Relaxed structures from a DFT study of interstitial O at the coincidence interface of B20 CoSi(001) with Ti(0001)

They can include metastable forms and reference structures, such as a clean host or a free molecule. Learned potentials proposed many of the starting structures, and made any amorphous part.

A periodic cell (Co72OSi72Ti60), relaxed in r2SCAN with the first 39 atoms held:
205
Lattice="8.7644 0 0 -4.3822 13.1466 0 -0.5568 0.8516 22.4265" pbc="T T T"
Ti 0.111 4.222 18.52
Ti 4.551 6.603 18.522
Ti 4.428 11.947 18.452
Ti 4.497 1.356 18.684
Ti 0.084 9.249 18.672
Ti 2.911 4.484 18.986
Ti -1.334 6.698 18.956
Ti -2.708 9.281 19.018
Ti 7.466 1.507 19.138
Ti 1.796 1.921 19.108
Ti 3.014 9.566 19.143
Ti 6.134 4.07 19.152
Ti 1.827 7.018 19.178
Ti 1.752 12.111 19.162
Ti -1.797 12.254 19.228
Si -0.18 3.221 20.836
Si 4.22 3.202 20.804
Co 0.727 5.451 20.755
Co 5.112 5.558 20.763
Si 4.209 7.787 20.784
Co 0.681 0.978 20.904
Co 5.21 1.097 20.881
Si -0.12 7.792 20.871
Co 0.829 9.996 20.851
Co 5.079 10.062 20.914
Si 4.046 12.08 20.899
Si -0.081 12.095 21.037
Si 2.914 1.052 21.503
Si -1.48 5.448 21.462
Si 2.891 5.506 21.492
Si -1.456 9.915 21.501
Co 2.01 3.299 21.65
Co -2.36 7.752 21.628
Co 6.377 3.297 21.727
Co 2.012 7.764 21.725
Si 7.277 1.048 21.767
Si 2.903 9.891 21.763
Co -2.349 12.098 21.817
Co 1.991 12.1 21.922
Co 0.381 5.904 0.525
Co 4.768 5.933 0.511
Co 0.42 1.522 0.597
Co 4.754 1.5 0.554
Si 1.26 3.765 0.56
Si 5.627 3.775 0.567
Si 5.659 8.17 0.617
Si 1.249 8.154 0.651
Co 0.375 10.258 0.666
Co 4.777 10.328 0.682
Si -3.116 12.514 0.71
Si 1.23 12.534 0.73
Si -1.761 5.939 1.35
Si 2.631 1.556 1.412
Si 7.001 1.566 1.446
Co 3.506 3.7 1.435
Si 2.632 5.934 1.391
Co -0.873 3.699 1.451
Co -0.886 8.08 1.494
Co 3.513 8.082 1.516
Si -1.753 10.312 1.487
Si 2.631 10.318 1.545
Co -0.882 12.468 1.552
Co 3.505 12.473 1.581
Co 1.313 4.608 2.724
Co 5.688 4.615 2.718
Co 1.317 0.24 2.819
Co 5.691 0.239 2.824
Si 0.437 2.376 2.806
Si 4.811 2.375 2.801
Si 0.435 6.744 2.785
Si 4.83 6.748 2.794
Co 1.306 8.98 2.81
Co 5.69 8.986 2.802
Si 0.432 11.136 2.885
Si 4.827 11.141 2.894
Si -0.936 4.556 3.582
Si 3.457 4.552 3.588
Si 3.448 0.167 3.675
Si 7.826 0.169 3.689
Co 2.59 2.403 3.668
Co 6.96 2.406 3.674
Co -1.804 6.79 3.655
Co 2.581 6.789 3.659
Si -0.93 8.932 3.651
Si 3.459 8.93 3.67
Co -1.796 11.171 3.736
Co 2.579 11.171 3.751
Si 1.264 3.717 4.95
Co 0.391 5.863 4.914
Co 4.782 5.864 4.93
Co 0.396 1.478 4.959
Co 4.784 1.48 4.966
Si 5.643 3.721 4.971
Si 1.268 8.105 5.014
Si 5.65 8.104 5.026
Co 0.388 10.243 5.011
Co 4.774 10.246 5.015
Si -3.12 12.477 5.064
Si 1.259 12.48 5.071
Si 2.636 1.503 5.82
Si 7.007 1.506 5.833
Co -0.872 3.648 5.808
Co 3.517 3.647 5.824
Si -1.752 5.904 5.779
Si 2.646 5.899 5.771
Co 3.504 8.048 5.883
Co -0.885 8.06 5.869
Si -1.753 10.292 5.884
Si 2.64 10.285 5.887
Co -0.874 12.42 5.929
Co 3.506 12.415 5.934
Co 1.329 4.564 7.058
Co 5.703 4.568 7.101
Si 0.451 6.725 7.125
Si 0.45 2.313 7.17
Si 4.835 2.324 7.219
Si 4.83 6.726 7.201
Co -3.068 8.959 7.185
Co 1.327 8.955 7.173
Co -3.05 13.326 7.195
Co 1.324 13.328 7.217
Si 0.442 11.098 7.292
Si 4.821 11.094 7.32
Si -0.925 4.501 7.893
Si 3.479 4.529 7.928
Co 2.63 2.34 8.011
Co 6.983 2.376 8.047
Co 2.595 6.711 7.997
Co -1.807 6.776 8.008
Si -0.938 8.881 8.047
Si 3.475 8.863 8.074
Si -0.916 13.268 8.091
Si 3.451 13.255 8.075
Co -1.799 11.131 8.156
Co 2.586 11.107 8.171
Co 0.386 5.783 9.166
Co 0.393 1.447 9.32
Si 1.293 3.679 9.251
Co 4.808 5.794 9.311
Co 4.776 1.452 9.418
Si 1.275 7.99 9.371
Co 0.377 10.125 9.414
Si 5.672 3.674 9.454
Co 4.773 10.138 9.484
Si 1.267 12.389 9.61
Si -3.1 12.457 9.618
Si 5.689 7.979 9.656
Si -1.697 5.712 10.005
Co 3.442 3.686 10.083
Si 6.988 1.555 10.221
Co -0.763 3.616 10.161
Si 2.44 5.749 10.178
Co 3.454 7.801 10.23
Si 2.576 1.53 10.254
Co -0.817 7.869 10.282
Si -1.756 10.13 10.271
Si 2.577 10.124 10.327
Co 3.494 12.353 10.33
Co -0.896 12.456 10.335
Ti 0.096 0.737 11.889
Ti 1.484 3.407 11.86
Ti 0.099 5.848 11.932
Ti 5.651 6.159 11.981
Ti 1.361 8.401 11.975
Ti 0.133 10.921 12.018
Ti 4.328 2.901 12.08
Ti 4.325 8.728 12.088
Ti -3.012 11.329 12.149
Ti 1.289 13.508 12.069
Ti 7.362 3.374 12.351
O 5.656 4.253 12.41
Ti -1.451 8.625 12.464
Ti -1.395 13.589 12.546
Ti 2.975 5.991 12.6
Ti 2.999 11.319 12.584
Ti 7.264 1.217 14.269
Ti 1.218 1.659 14.291
Ti 2.856 3.812 14.335
Ti -1.453 6.511 14.283
Ti 1.186 6.935 14.346
Ti 2.849 9.14 14.342
Ti 5.464 4.336 14.361
Ti -3.189 9.596 14.366
Ti -1.428 11.69 14.431
Ti 1.18 12.155 14.433
Ti 0.203 4.319 14.528
Ti 4.627 7 14.623
Ti 4.594 1.636 14.716
Ti 0.22 9.554 14.694
Ti -4.125 12.233 14.69
Ti 7.179 3.084 16.438
Ti 2.848 5.745 16.403
Ti -1.577 8.325 16.483
Ti 2.769 10.978 16.485
Ti -1.591 13.614 16.567
Ti 1.826 3.152 16.688
Ti 6.256 5.667 16.699
Ti 0.201 6.199 16.734
Ti 0.163 0.969 16.774
Ti 1.849 8.389 16.765
Ti 4.482 8.806 16.806
Ti -2.537 10.964 16.794
Ti 1.891 13.622 16.779
Ti 4.494 3.542 16.878
Ti 0.105 11.462 16.92

A slab (Co72OSi72Ti60, net moment 18.5 μB), relaxed in r2SCAN with the first 39 atoms held:
205
Lattice="8.7644 0 0 -4.3822 13.1466 0 0 0 33.56" pbc="T T F"
Ti 4.428 11.947 12.849
Ti 0.111 4.222 12.916
Ti 4.551 6.603 12.919
Ti 4.497 1.356 13.08
Ti 0.084 9.249 13.068
Ti 2.911 4.484 13.382
Ti -1.334 6.698 13.352
Ti -2.708 9.281 13.414
Ti 7.466 1.507 13.534
Ti 1.796 1.921 13.504
Ti 6.134 4.07 13.548
Ti 3.014 9.566 13.54
Ti 1.827 7.018 13.574
Ti 1.752 12.111 13.559
Ti -1.797 12.254 13.624
Si -0.18 3.221 15.232
Si 4.22 3.202 15.201
Co 0.727 5.451 15.152
Co 5.112 5.558 15.16
Si 4.209 7.787 15.181
Co 0.829 9.996 15.248
Co 0.681 0.978 15.3
Co 5.21 1.097 15.277
Si -0.12 7.792 15.267
Co 5.079 10.062 15.31
Si 4.046 12.08 15.295
Si -0.081 12.095 15.434
Si 2.914 1.052 15.899
Si -1.48 5.448 15.858
Si 2.891 5.506 15.888
Si -1.456 9.915 15.897
Co 2.01 3.299 16.046
Co -2.36 7.752 16.024
Co 6.377 3.297 16.123
Co 2.012 7.764 16.122
Si 7.277 1.048 16.164
Si 2.903 9.891 16.159
Co -2.349 12.098 16.213
Co 1.991 12.1 16.318
O 1.516 10.199 5.609
Ti 1.403 8.485 6.434
Ti 4.395 2.995 6.548
Ti 1.323 3.11 6.507
Ti 0.057 5.653 6.514
Ti 5.722 5.695 6.499
Ti -3.06 11.035 6.543
Ti 0.007 10.97 6.479
Ti -0.013 0.366 6.552
Ti 5.691 0.558 6.584
Ti 4.456 8.22 6.585
Ti 2.989 0.575 6.841
Ti 7.382 3.221 6.821
Ti 3.008 5.852 6.849
Ti 2.898 11.016 6.781
Ti -1.385 8.473 6.889
Ti 2.912 3.812 8.643
Ti -1.473 6.429 8.622
Ti 7.289 1.206 8.677
Ti 1.271 1.515 8.711
Ti 5.645 4.127 8.724
Ti 1.252 6.82 8.678
Ti 2.934 9.039 8.684
Ti -3.108 9.442 8.73
Ti -1.492 11.731 8.709
Ti 1.23 12.067 8.739
Ti 0.186 4.188 8.982
Ti 4.614 6.794 9.007
Ti 0.216 9.491 9.022
Ti 4.527 12.059 9.024
Ti 4.538 1.54 9.058
Ti 2.832 5.699 10.826
Ti 7.206 3.011 10.936
Ti -1.566 8.268 10.892
Ti 2.74 10.908 10.905
Ti 2.798 0.409 11.015
Ti 6.249 0.412 11.148
Ti 1.842 3.096 11.073
Ti 6.267 5.614 11.087
Ti 0.204 6.152 11.116
Ti 1.829 8.331 11.126
Ti -2.559 10.921 11.138
Ti 0.167 0.885 11.161
Ti 4.495 3.495 11.219
Ti 4.48 8.742 11.176
Ti 0.086 11.411 11.258
Co 4.208 6.795 17.34
Co -0.154 2.401 17.425
Co 4.192 2.366 17.384
Si 0.703 4.636 17.39
Si 5.064 4.642 17.4
Co -0.188 6.769 17.355
Si 5.096 9.033 17.445
Si 0.698 0.237 17.53
Si 5.06 0.257 17.549
Si 0.688 9.016 17.477
Co -0.199 11.127 17.488
Co 4.214 11.191 17.508
Si 2.067 2.446 18.24
Si 2.068 6.809 18.227
Si 6.438 6.813 18.188
Si 6.437 2.445 18.282
Co -1.435 4.572 18.285
Co 2.941 4.585 18.274
Co -1.449 8.947 18.324
Co 2.948 8.952 18.348
Si -2.322 11.182 18.319
Co 2.942 0.196 18.366
Co 7.321 0.207 18.408
Si 2.07 11.191 18.373
Co 0.751 1.141 19.632
Co 5.109 1.138 19.64
Si 4.244 3.277 19.64
Co 0.737 5.499 19.564
Co 5.125 5.504 19.559
Si -0.134 7.625 19.634
Si 4.263 7.63 19.637
Co 0.734 9.861 19.634
Co 5.122 9.865 19.631
Si -0.128 3.276 19.65
Si -0.136 12.021 19.704
Si 4.26 12.028 19.71
Si -1.5 5.455 20.439
Si 2.885 5.455 20.438
Si 2.876 1.08 20.496
Si 7.259 1.083 20.508
Co 2.017 3.324 20.512
Co 6.39 3.321 20.516
Co -2.37 7.678 20.507
Co 2.008 7.678 20.508
Si -1.499 9.816 20.483
Si 2.886 9.817 20.498
Co -2.368 12.073 20.552
Co 2.007 12.075 20.566
Co -0.182 2.404 21.804
Co 4.195 2.404 21.805
Si 0.691 4.637 21.837
Si 5.07 4.637 21.837
Co -0.185 6.765 21.791
Co 4.199 6.765 21.788
Co -0.188 11.144 21.825
Co 4.197 11.147 21.826
Si 0.69 0.255 21.869
Si 5.066 0.255 21.874
Si 0.691 8.998 21.859
Si 5.076 9 21.858
Co 2.928 0.206 22.736
Co 7.312 0.207 22.737
Si 2.057 2.45 22.665
Si 6.439 2.45 22.667
Co -1.451 4.588 22.711
Co 2.931 4.588 22.711
Si 2.062 6.818 22.654
Si 6.443 6.818 22.654
Co -1.453 8.959 22.727
Co 2.929 8.959 22.728
Si -2.321 11.201 22.682
Si 2.061 11.201 22.686
Co 0.749 1.135 24.005
Co 5.13 1.135 24.005
Co 0.747 5.512 23.989
Co 5.129 5.512 23.989
Co 0.747 9.889 24.005
Co 5.13 9.889 24.004
Si -0.143 3.273 24.066
Si 4.239 3.273 24.067
Si -0.142 7.644 24.064
Si 4.241 7.645 24.064
Si -0.142 12.032 24.079
Si 4.241 12.033 24.079
Si 2.872 1.068 24.889
Si 7.255 1.068 24.889
Co 1.992 3.297 24.891
Co 6.374 3.297 24.891
Si -1.509 5.448 24.875
Si 2.873 5.448 24.876
Co -2.39 7.672 24.889
Co 1.992 7.672 24.889
Si -1.508 9.826 24.888
Si 2.875 9.826 24.888
Co -2.39 12.056 24.901
Co 1.992 12.056 24.901
Co -0.149 2.365 26.171
Co 4.233 2.365 26.171
Co -0.148 6.741 26.166
Co 4.234 6.741 26.166
Co -0.148 11.123 26.177
Co 4.234 11.124 26.177
Si 0.722 0.217 26.438
Si 5.104 0.217 26.438
Si 0.723 4.598 26.432
Si 5.105 4.598 26.431
Si 0.724 8.975 26.435
Si 5.106 8.975 26.434
Co 2.91 0.156 27.013
Co 7.292 0.156 27.013
Co -1.471 4.539 27.005
Co 2.912 4.539 27.005
Co -1.47 8.916 27.01
Co 2.912 8.916 27.01
Si 2.091 2.366 27.055
Si 6.473 2.366 27.055
Si 2.092 6.744 27.051
Si 6.474 6.744 27.051
Si -2.289 11.125 27.061
Si 2.093 11.125 27.061

A slab (Co72OSi72Ti60, net moment 19.1 μB), relaxed in r2SCAN with the first 39 atoms held:
205
Lattice="8.7644 0 0 -4.3822 13.1466 0 0 0 33.56" pbc="T T F"
Ti 4.428 11.947 12.849
Ti 0.111 4.222 12.916
Ti 4.551 6.603 12.919
Ti 4.497 1.356 13.08
Ti 0.084 9.249 13.068
Ti 2.911 4.484 13.382
Ti -1.334 6.698 13.352
Ti -2.708 9.281 13.414
Ti 7.466 1.507 13.534
Ti 1.796 1.921 13.504
Ti 6.134 4.07 13.548
Ti 3.014 9.566 13.54
Ti 1.827 7.018 13.574
Ti 1.752 12.111 13.559
Ti -1.797 12.254 13.624
Si -0.18 3.221 15.232
Si 4.22 3.202 15.201
Co 0.727 5.451 15.152
Co 5.112 5.558 15.16
Si 4.209 7.787 15.181
Co 0.829 9.996 15.248
Co 0.681 0.978 15.3
Co 5.21 1.097 15.277
Si -0.12 7.792 15.267
Co 5.079 10.062 15.31
Si 4.046 12.08 15.295
Si -0.081 12.095 15.434
Si 2.914 1.052 15.899
Si -1.48 5.448 15.858
Si 2.891 5.506 15.888
Si -1.456 9.915 15.897
Co 2.01 3.299 16.046
Co -2.36 7.752 16.024
Co 6.377 3.297 16.123
Co 2.012 7.764 16.122
Si 7.277 1.048 16.164
Si 2.903 9.891 16.159
Co -2.349 12.098 16.213
Co 1.991 12.1 16.318
O 4.293 10.166 5.575
Ti 4.384 8.451 6.422
Ti -3.019 11.079 6.431
Ti 5.721 0.47 6.531
Ti 4.432 2.987 6.543
Ti 1.34 3.096 6.505
Ti 0.052 5.614 6.531
Ti 5.715 5.769 6.495
Ti -0.002 0.405 6.573
Ti 1.293 8.352 6.581
Ti -0.012 10.89 6.581
Ti 2.975 11.019 6.738
Ti 3.007 0.574 6.832
Ti 7.381 3.222 6.832
Ti 2.987 5.855 6.848
Ti -1.386 8.455 6.913
Ti 2.924 3.803 8.633
Ti -1.46 6.414 8.638
Ti 7.28 1.201 8.671
Ti 1.276 1.51 8.718
Ti 5.643 4.16 8.713
Ti 1.243 6.796 8.728
Ti 2.906 9.064 8.673
Ti -3.113 9.447 8.715
Ti -1.475 11.733 8.71
Ti 1.257 12.055 8.736
Ti 4.559 1.538 9.034
Ti 0.197 4.173 8.995
Ti 4.606 6.836 8.952
Ti 4.542 12.039 8.996
Ti 0.178 9.474 9.075
Ti 2.846 5.69 10.814
Ti 7.205 3.011 10.928
Ti -1.579 8.258 10.901
Ti 2.755 10.911 10.916
Ti 2.804 0.413 11.007
Ti 6.249 0.413 11.142
Ti 1.846 3.093 11.075
Ti 6.254 5.613 11.085
Ti 0.206 6.149 11.132
Ti 1.833 8.332 11.139
Ti -2.559 10.917 11.128
Ti 0.168 0.879 11.158
Ti 4.497 3.485 11.215
Ti 4.475 8.737 11.152
Ti 0.094 11.416 11.272
Co 4.208 6.795 17.34
Co -0.154 2.401 17.425
Co 4.192 2.366 17.384
Si 0.703 4.636 17.39
Si 5.064 4.642 17.4
Co -0.188 6.769 17.355
Si 5.096 9.033 17.445
Si 0.698 0.237 17.53
Si 5.06 0.257 17.549
Si 0.688 9.016 17.477
Co -0.199 11.127 17.488
Co 4.214 11.191 17.508
Si 2.066 2.446 18.24
Si 2.067 6.809 18.227
Si 6.438 6.813 18.188
Si 6.437 2.445 18.282
Co -1.436 4.573 18.285
Co 2.941 4.586 18.274
Co -1.449 8.947 18.324
Co 2.947 8.952 18.348
Si -2.322 11.182 18.319
Co 2.942 0.196 18.366
Co 7.321 0.207 18.408
Si 2.07 11.191 18.373
Co 0.75 1.141 19.632
Co 5.109 1.138 19.64
Si 4.243 3.277 19.64
Co 0.737 5.499 19.564
Co 5.125 5.504 19.559
Si -0.134 7.625 19.634
Si 4.263 7.63 19.637
Co 0.734 9.861 19.635
Co 5.122 9.865 19.632
Si -0.128 3.276 19.65
Si -0.137 12.021 19.705
Si 4.26 12.028 19.71
Si -1.501 5.455 20.439
Si 2.885 5.455 20.438
Si 2.876 1.081 20.496
Si 7.258 1.083 20.508
Co 2.017 3.324 20.513
Co 6.389 3.321 20.516
Co -2.371 7.678 20.507
Co 2.008 7.678 20.508
Si -1.499 9.816 20.483
Si 2.886 9.817 20.498
Co -2.368 12.073 20.552
Co 2.007 12.075 20.566
Co -0.182 2.404 21.804
Co 4.195 2.405 21.805
Si 0.69 4.638 21.837
Si 5.07 4.638 21.837
Co -0.186 6.765 21.791
Co 4.199 6.765 21.788
Co -0.189 11.144 21.825
Co 4.197 11.148 21.826
Si 0.69 0.255 21.87
Si 5.066 0.255 21.874
Si 0.691 8.998 21.859
Si 5.076 9 21.858
Co 2.928 0.206 22.736
Co 7.312 0.207 22.737
Si 2.057 2.45 22.665
Si 6.438 2.45 22.667
Co -1.451 4.588 22.711
Co 2.931 4.588 22.711
Si 2.061 6.818 22.654
Si 6.443 6.818 22.654
Co -1.454 8.959 22.727
Co 2.929 8.959 22.728
Si -2.322 11.201 22.682
Si 2.06 11.201 22.686
Co 0.748 1.135 24.005
Co 5.13 1.136 24.005
Co 0.747 5.512 23.989
Co 5.129 5.512 23.989
Co 0.747 9.889 24.005
Co 5.13 9.889 24.004
Si -0.143 3.273 24.067
Si 4.238 3.274 24.067
Si -0.142 7.644 24.064
Si 4.241 7.645 24.064
Si -0.143 12.032 24.079
Si 4.241 12.033 24.079
Si 2.872 1.068 24.889
Si 7.254 1.068 24.89
Co 1.991 3.297 24.891
Co 6.374 3.297 24.891
Si -1.51 5.448 24.876
Si 2.873 5.448 24.876
Co -2.39 7.672 24.889
Co 1.992 7.672 24.889
Si -1.508 9.826 24.888
Si 2.875 9.826 24.888
Co -2.39 12.056 24.901
Co 1.992 12.056 24.901
Co -0.149 2.365 26.171
Co 4.233 2.365 26.171
Co -0.148 6.741 26.167
Co 4.234 6.741 26.166
Co -0.148 11.123 26.178
Co 4.234 11.124 26.177
Si 0.721 0.217 26.438
Si 5.104 0.217 26.438
Si 0.723 4.598 26.432
Si 5.105 4.599 26.431
Si 0.724 8.975 26.435
Si 5.106 8.975 26.434
Co 2.91 0.156 27.013
Co 7.292 0.156 27.013
Co -1.471 4.539 27.005
Co 2.911 4.539 27.005
Co -1.471 8.916 27.01
Co 2.912 8.916 27.01
Si 2.091 2.366 27.055
Si 6.473 2.366 27.055
Si 2.092 6.744 27.051
Si 6.474 6.744 27.051
Si -2.29 11.125 27.061
Si 2.092 11.125 27.061

A slab (Co72OSi72Ti60, net moment 19.3 μB), relaxed in r2SCAN with the first 39 atoms held:
205
Lattice="8.7644 0 0 -4.3822 13.1466 0 0 0 33.56" pbc="T T F"
Ti 4.428 11.947 12.849
Ti 0.111 4.222 12.916
Ti 4.551 6.603 12.919
Ti 4.497 1.356 13.08
Ti 0.084 9.249 13.068
Ti 2.911 4.484 13.382
Ti -1.334 6.698 13.352
Ti -2.708 9.281 13.414
Ti 7.466 1.507 13.534
Ti 1.796 1.921 13.504
Ti 6.134 4.07 13.548
Ti 3.014 9.566 13.54
Ti 1.827 7.018 13.574
Ti 1.752 12.111 13.559
Ti -1.797 12.254 13.624
Si -0.18 3.221 15.232
Si 4.22 3.202 15.201
Co 0.727 5.451 15.152
Co 5.112 5.558 15.16
Si 4.209 7.787 15.181
Co 0.829 9.996 15.248
Co 0.681 0.978 15.3
Co 5.21 1.097 15.277
Si -0.12 7.792 15.267
Co 5.079 10.062 15.31
Si 4.046 12.08 15.295
Si -0.081 12.095 15.434
Si 2.914 1.052 15.899
Si -1.48 5.448 15.858
Si 2.891 5.506 15.888
Si -1.456 9.915 15.897
Co 2.01 3.299 16.046
Co -2.36 7.752 16.024
Co 6.377 3.297 16.123
Co 2.012 7.764 16.122
Si 7.277 1.048 16.164
Si 2.903 9.891 16.159
Co -2.349 12.098 16.213
Co 1.991 12.1 16.318
O 4.327 6.656 5.601
Ti 5.803 5.658 6.298
Ti 5.695 0.473 6.548
Ti 1.326 3.076 6.509
Ti 0.067 5.624 6.494
Ti 4.486 8.333 6.458
Ti -0.006 0.37 6.558
Ti 4.408 2.969 6.58
Ti 1.313 8.401 6.56
Ti 0 10.91 6.584
Ti -3.052 11.042 6.558
Ti 7.366 3.201 6.821
Ti 3.015 5.738 6.795
Ti 2.987 0.561 6.863
Ti -1.371 8.5 6.896
Ti 2.971 11.099 6.884
Ti -1.488 6.419 8.577
Ti 7.274 1.188 8.664
Ti 1.255 1.508 8.727
Ti 2.896 3.779 8.659
Ti 5.618 4.185 8.688
Ti 1.251 6.791 8.687
Ti 2.933 9.041 8.661
Ti -3.12 9.446 8.735
Ti -1.476 11.716 8.725
Ti 1.241 12.058 8.763
Ti 0.178 4.189 8.971
Ti 4.631 6.846 9.039
Ti 4.558 1.54 9.059
Ti 0.2 9.466 9.061
Ti 4.548 12.062 9.06
Ti 2.837 5.691 10.823
Ti 7.196 3.011 10.912
Ti -1.58 8.255 10.891
Ti 2.746 10.903 10.909
Ti 2.798 0.414 11.006
Ti 1.84 3.099 11.082
Ti 6.269 5.612 11.063
Ti 0.205 6.153 11.114
Ti 1.839 8.325 11.131
Ti 6.255 0.415 11.151
Ti 0.164 0.896 11.172
Ti 4.498 3.499 11.224
Ti 4.476 8.75 11.172
Ti -2.545 10.921 11.151
Ti 0.094 11.414 11.278
Co 4.209 6.795 17.34
Co -0.154 2.401 17.425
Co 4.192 2.366 17.384
Si 0.703 4.635 17.39
Si 5.064 4.641 17.401
Co -0.188 6.769 17.355
Si 5.096 9.033 17.445
Si 0.698 0.237 17.53
Si 5.06 0.257 17.549
Si 0.688 9.016 17.477
Co -0.199 11.127 17.488
Co 4.214 11.191 17.508
Si 2.066 2.446 18.24
Si 2.067 6.808 18.227
Si 6.438 6.813 18.188
Si 6.437 2.445 18.282
Co -1.435 4.572 18.285
Co 2.941 4.585 18.274
Co -1.449 8.946 18.324
Co 2.948 8.951 18.348
Si -2.322 11.182 18.319
Co 2.942 0.196 18.366
Co 7.321 0.207 18.408
Si 2.07 11.191 18.373
Co 0.75 1.141 19.632
Co 5.109 1.137 19.64
Si 4.243 3.276 19.64
Co 0.738 5.498 19.564
Co 5.125 5.503 19.559
Si -0.134 7.624 19.634
Si 4.263 7.63 19.638
Co 0.734 9.861 19.634
Co 5.122 9.864 19.631
Si -0.128 3.276 19.65
Si -0.137 12.021 19.705
Si 4.26 12.028 19.71
Si -1.501 5.454 20.439
Si 2.885 5.455 20.439
Si 2.876 1.08 20.496
Si 7.258 1.083 20.509
Co 2.017 3.323 20.513
Co 6.389 3.32 20.516
Co -2.37 7.678 20.507
Co 2.008 7.678 20.508
Si -1.499 9.816 20.483
Si 2.886 9.816 20.498
Co -2.368 12.072 20.552
Co 2.007 12.074 20.566
Co -0.182 2.403 21.804
Co 4.195 2.404 21.805
Si 0.69 4.637 21.837
Si 5.07 4.637 21.837
Co -0.186 6.764 21.791
Co 4.199 6.764 21.789
Co -0.189 11.143 21.825
Co 4.197 11.147 21.826
Si 0.69 0.254 21.87
Si 5.066 0.255 21.874
Si 0.691 8.998 21.859
Si 5.076 8.999 21.858
Co 2.928 0.205 22.737
Co 7.312 0.206 22.737
Si 2.057 2.449 22.665
Si 6.438 2.45 22.667
Co -1.451 4.587 22.711
Co 2.93 4.587 22.712
Si 2.061 6.817 22.654
Si 6.443 6.817 22.654
Co -1.453 8.958 22.727
Co 2.929 8.958 22.728
Si -2.322 11.201 22.682
Si 2.06 11.2 22.686
Co 0.748 1.135 24.005
Co 5.13 1.135 24.005
Co 0.747 5.511 23.989
Co 5.129 5.511 23.989
Co 0.747 9.888 24.005
Co 5.13 9.888 24.004
Si -0.143 3.272 24.067
Si 4.238 3.273 24.067
Si -0.142 7.644 24.064
Si 4.241 7.644 24.064
Si -0.143 12.031 24.079
Si 4.241 12.032 24.079
Si 2.872 1.067 24.889
Si 7.254 1.067 24.89
Co 1.991 3.296 24.891
Co 6.374 3.296 24.891
Si -1.51 5.447 24.876
Si 2.873 5.447 24.876
Co -2.39 7.671 24.889
Co 1.992 7.671 24.889
Si -1.508 9.825 24.888
Si 2.875 9.825 24.888
Co -2.39 12.056 24.901
Co 1.992 12.056 24.901
Co -0.149 2.364 26.171
Co 4.233 2.364 26.171
Co -0.148 6.74 26.167
Co 4.234 6.74 26.166
Co -0.148 11.123 26.178
Co 4.234 11.123 26.177
Si 0.721 0.216 26.438
Si 5.104 0.216 26.438
Si 0.723 4.598 26.432
Si 5.105 4.598 26.431
Si 0.724 8.974 26.435
Si 5.106 8.974 26.434
Co 2.91 0.155 27.013
Co 7.292 0.155 27.013
Co -1.471 4.538 27.005
Co 2.911 4.538 27.005
Co -1.471 8.915 27.01
Co 2.912 8.915 27.01
Si 2.091 2.365 27.056
Si 6.473 2.365 27.056
Si 2.092 6.743 27.052
Si 6.474 6.743 27.051
Si -2.29 11.124 27.061
Si 2.092 11.124 27.061
